Relaxed crystal structures

AlVTe2O8 (P21/c), relaxed in r2SCAN+D4:
{"group": "P2_1/c", "cell": {"a": 7.893, "b": 4.806, "c": 17.589, "beta": 113.14}, "sites": [["Al", "4e", 0.0106, 0.2496, 0.1756], ["V", "4e", 0.2752, 0.2272, 0.4285], ["Te", "4e", 0.2053, 0.6697, 0.0681], ["Te", "4e", 0.3311, 0.7366, 0.7792], ["O", "4e", 0.0338, 0.0799, 0.58], ["O", "4e", 0.0994, 0.0445, 0.9007], ["O", "4e", 0.099, 0.5687, 0.2502], ["O", "4e", 0.2208, 0.567, 0.8621], ["O", "4e", 0.2319, 0.0763, 0.2145], ["O", "4e", 0.3319, 0.1104, 0.5333], ["O", "4e", 0.3727, 0.6109, 0.1797], ["O", "4e", 0.4498, 0.1253, 0.9192]]}

VO2 (P4/nmm), relaxed in r2SCAN+D4:
{"group": "P4/nmm", "origin": 2, "cell": {"a": 3.904, "c": 4.013}, "sites": [["V", "2c", 0.25, 0.25, 0.1238], ["O", "2c", 0.25, 0.25, 0.5194], ["O", "2a", 0.75, 0.25, 0]]}

BiVO4 (I41/a), relaxed in r2SCAN+D4:
{"group": "I4_1/a", "origin": 2, "cell": {"a": 5.11, "c": 11.578}, "sites": [["Bi", "4a", 0, 0.25, 0.125], ["V", "4b", 0, 0.25, 0.625], ["O", "16f", 0.1396, 0.0011, 0.704]]}

TiV6O17 (C2/m), relaxed in r2SCAN+D4:
{"group": "C2/m", "cell": {"a": 39.224, "b": 3.598, "c": 8.964, "beta": 102.47}, "sites": [["Ti", "4i", 0.2786, 0, 0.9523], ["V", "4i", 0.7899, 0, 0.2931], ["V", "4i", 0.3512, 0, 0.2598], ["V", "4i", 0.4347, 0, 0.2224], ["V", "4i", 0.9943, 0, 0.1866], ["V", "4i", 0.922, 0, 0.8478], ["V", "4i", 0.3621, 0, 0.8783], ["O", "4i", 0.7722, 0, 0.0047], ["O", "4i", 0.2966, 0, 0.2331], ["O", "4i", 0.7432, 0, 0.2465], ["O", "4i", 0.7996, 0, 0.4709], ["O", "4i", 0.8367, 0, 0.2331], ["O", "4i", 0.3684, 0, 0.4332], ["O", "4i", 0.3261, 0, 0.9695], ["O", "4i", 0.9411, 0, 0.1703], ["O", "4i", 0.3876, 0, 0.1689], ["O", "4i", 0.4436, 0, 0.4], ["O", "4i", 0.4803, 0, 0.1581], ["O", "4i", 0.0117, 0, 0.36], ["O", "4i", 0.4154, 0, 0.8995], ["O", "4i", 0.9691, 0, 0.9049], ["O", "4i", 0.9138, 0, 0.6701], ["O", "4i", 0.8762, 0, 0.9084], ["O", "4i", 0.3448, 0, 0.7047]]}

V2O5 (C2/m), no spin, relaxed in r2SCAN+D4:
{"group": "C2/m", "cell": {"a": 11.608, "b": 3.587, "c": 8.973, "beta": 109.01}, "sites": [["V", "4i", 0.9817, 0, 0.185], ["V", "4i", 0.2726, 0, 0.1891], ["O", "4i", 0.4325, 0, 0.1489], ["O", "4i", 0.1084, 0, 0.1112], ["O", "4i", 0.7956, 0, 0.1402], ["O", "4i", 0.0429, 0, 0.3673], ["O", "4i", 0.3037, 0, 0.3713]]}

VTe2 (P63/mmc), relaxed in r2SCAN+D4:
{"group": "P6_3/mmc", "cell": {"a": 3.613, "c": 14.037}, "sites": [["V", "2c", "1/3", "2/3", 0.25], ["Te", "4f", "1/3", "2/3", 0.6267]]}

PtAl2V2Te7 (P3m1), relaxed in r2SCAN+D4:
{"group": "P3m1", "cell": {"a": 4.086, "c": 23.241}, "sites": [["Te", "1a", 0, 0, 0], ["V", "1b", "1/3", "2/3", 0.0678], ["V", "1b", "1/3", "2/3", 0.9322], ["Te", "1c", "2/3", "1/3", 0.1312], ["Te", "1c", "2/3", "1/3", 0.8688], ["Al", "1c", "2/3", "1/3", 0.2404], ["Al", "1c", "2/3", "1/3", 0.7596], ["Te", "1a", 0, 0, 0.2935], ["Te", "1a", 0, 0, 0.7065], ["Te", "1b", "1/3", "2/3", 0.441], ["Te", "1c", "2/3", "1/3", 0.5566], ["Pt", "1a", 0, 0, 0.4988]]}

PtAl2V2Te7 (R3m), relaxed in r2SCAN+D4:
{"group": "R3m", "cell": {"a": 4.084, "c": 69.643}, "sites": [["Te", "3a", 0, 0, 0], ["V", "3a", 0, 0, 0.356], ["V", "3a", 0, 0, 0.3107], ["Te", "3a", 0, 0, 0.7105], ["Te", "3a", 0, 0, 0.6228], ["Al", "3a", 0, 0, 0.747], ["Al", "3a", 0, 0, 0.5863], ["Te", "3a", 0, 0, 0.4315], ["Te", "3a", 0, 0, 0.2352], ["Te", "3a", 0, 0, 0.147], ["Pt", "3a", 0, 0, 0.8329], ["Te", "3a", 0, 0, 0.5189]]}

PtAl2V2Te7 (P-3m1), relaxed in r2SCAN+rVV10:
{"group": "P-3m1", "cell": {"a": 4.074, "c": 23.331}, "sites": [["Te", "1a", 0, 0, 0], ["V", "2d", "1/3", "2/3", 0.0717], ["Te", "2d", "2/3", "1/3", 0.1344], ["Al", "2d", "2/3", "1/3", 0.2434], ["Te", "2d", "1/3", "2/3", 0.2969], ["Te", "2d", "2/3", "1/3", 0.4423], ["Pt", "1b", 0, 0, 0.5]]}

PtGa2V2Te7 (P3m1), relaxed in r2SCAN+D4:
{"group": "P3m1", "cell": {"a": 4.085, "c": 23.062}, "sites": [["Te", "1a", 0, 0, 0], ["V", "1b", "1/3", "2/3", 0.0686], ["V", "1b", "1/3", "2/3", 0.9314], ["Te", "1c", "2/3", "1/3", 0.1308], ["Te", "1c", "2/3", "1/3", 0.8691], ["Ga", "1c", "2/3", "1/3", 0.2417], ["Ga", "1c", "2/3", "1/3", 0.7583], ["Te", "1a", 0, 0, 0.2952], ["Te", "1a", 0, 0, 0.7047], ["Te", "1b", "1/3", "2/3", 0.4403], ["Te", "1c", "2/3", "1/3", 0.5569], ["Pt", "1a", 0, 0, 0.4986]]}

PtGa2V2Te7 (R3m), relaxed in r2SCAN+D4:
{"group": "R3m", "cell": {"a": 4.084, "c": 68.868}, "sites": [["Te", "3a", 0, 0, 0], ["V", "3a", 0, 0, 0.3563], ["V", "3a", 0, 0, 0.3104], ["Te", "3a", 0, 0, 0.7105], ["Te", "3a", 0, 0, 0.6228], ["Ga", "3a", 0, 0, 0.7477], ["Ga", "3a", 0, 0, 0.5856], ["Te", "3a", 0, 0, 0.4324], ["Te", "3a", 0, 0, 0.2343], ["Te", "3a", 0, 0, 0.1465], ["Pt", "3a", 0, 0, 0.8327], ["Te", "3a", 0, 0, 0.5189]]}

VTe2 (C2/m), relaxed in r2SCAN+D4:
{"group": "C2/m", "cell": {"a": 19.301, "b": 3.792, "c": 9.099, "beta": 134.97}, "sites": [["V", "2a", 0, 0, 0], ["V", "4i", 0.648, 0, 0.991], ["Te", "4i", 0.6412, 0, 0.266], ["Te", "4i", 0.2945, 0, 0.215], ["Te", "4i", 0.9839, 0, 0.2735]]}

PtGa2V2Te7 (P63/mmc), relaxed in r2SCAN+D4:
{"group": "P6_3/mmc", "cell": {"a": 4.098, "c": 45.536}, "sites": [["Pt", "2a", 0, 0, 0], ["Te", "4f", "2/3", "1/3", 0.0293], ["Te", "4f", "1/3", "2/3", 0.1008], ["Ga", "4e", 0, 0, 0.1278], ["Te", "4e", 0, 0, 0.1839], ["V", "4f", "2/3", "1/3", 0.2153], ["Te", "2c", "1/3", "2/3", 0.25]]}

PtGa2V2Te7 (P3m1), relaxed in r2SCAN+D4:
{"group": "P3m1", "cell": {"a": 4.036, "c": 22.992}, "sites": [["Te", "1a", 0, 0, 0], ["V", "1b", "1/3", "2/3", 0.068], ["V", "1b", "1/3", "2/3", 0.9284], ["Te", "1c", "2/3", "1/3", 0.1314], ["Te", "1c", "2/3", "1/3", 0.8671], ["Te", "1a", 0, 0, 0.252], ["Pt", "1b", "1/3", "2/3", 0.3111], ["Te", "1c", "2/3", "1/3", 0.3699], ["Te", "1a", 0, 0, 0.5103], ["Ga", "1b", "1/3", "2/3", 0.5657], ["Ga", "1b", "1/3", "2/3", 0.6713], ["Te", "1a", 0, 0, 0.7261]]}
